Relaxed point defects in Ti5VC6 (C2/m)

Each is one defect in a periodic cell, named by the atoms that it adds and removes. Nearby atoms may have rearranged, and its site needn't be the most stable one. Unless it was free, the lattice is the bulk crystal's, which may come from another functional.

One interstitial S atom (C36STi30V6), relaxed in r2SCAN with the lattice free:
73
Lattice="0.0493 -9.2255 -0.0372 -7.9187 -4.57 0.0022 0.8867 4.5675 -9.9408" pbc="T T T"
Ti 0.861 1.551 -9.941
C -6.101 -7.688 -8.796
C -3.486 -6.135 -8.784
C -6.161 -4.617 -8.762
C -0.871 -4.635 -8.766
C -3.482 -3.125 -8.766
C -0.852 -1.54 -8.777
C -3.525 0.003 -8.764
C -6.128 -1.511 -8.734
C -0.891 1.484 -8.74
Ti -5.239 -6.159 -7.557
Ti -5.244 -3.105 -7.55
Ti -0.036 -3.007 -7.604
V -5.121 -0.03 -7.634
Ti -0.077 2.945 -7.57
V -2.629 -4.632 -7.54
Ti -2.613 -1.559 -7.531
V 0.021 -0.035 -7.509
Ti -2.647 1.523 -7.504
S -6.954 -9.226 -6.278
C -4.374 -7.714 -6.297
C -1.729 -6.152 -6.293
C -7.024 -6.121 -6.3
C -4.338 -4.638 -6.317
C -7.044 -3.121 -6.309
C -1.746 -3.116 -6.305
C -4.375 -1.543 -6.319
C -1.742 -0.006 -6.271
Ti -3.477 -6.187 -5.052
Ti -6.129 -4.634 -5.055
Ti -3.487 -3.101 -5.06
Ti -6.043 -1.776 -5.056
Ti -0.987 -4.6 -4.963
Ti -0.884 -1.534 -5.036
Ti -3.504 -0.023 -5.044
Ti -0.885 1.487 -5.027
Ti -6.103 -7.527 -4.948
C -2.595 -7.711 -3.782
C -5.235 -6.109 -3.761
C -2.655 -4.624 -3.77
C -5.196 -3.201 -3.799
C -0.02 -3.022 -3.756
C -2.623 -1.509 -3.778
C -0.034 -0.015 -3.778
C -5.401 -9.315 -3.705
C 0.202 -6.079 -3.704
C -6.365 -10.314 -3.051
V -1.733 -9.201 -2.559
V -4.379 -4.611 -2.571
Ti -4.364 -7.662 -2.532
Ti -1.749 -6.151 -2.53
Ti -7.057 -6.039 -2.517
Ti -7.049 -3.167 -2.534
Ti -1.808 -3.015 -2.52
Ti -4.303 -1.582 -2.541
V -7.253 -8.788 -2.373
C -6.188 -10.628 -1.532
C -3.47 -9.211 -1.343
C -0.856 -7.703 -1.35
C -6.18 -7.598 -1.285
C -3.502 -6.138 -1.333
C -6.146 -4.58 -1.299
C -0.897 -4.547 -1.283
C -3.53 -3.066 -1.302
C -0.919 -1.471 -1.294
Ti -2.618 -10.734 -0.088
Ti -5.253 -9.176 -0.077
Ti 0.034 -9.208 -0.077
Ti -2.627 -7.664 -0.086
Ti -5.259 -6.12 -0.076
Ti 0.008 -6.135 -0.086
Ti -2.648 -4.594 -0.063
Ti -5.272 -3.058 -0.077
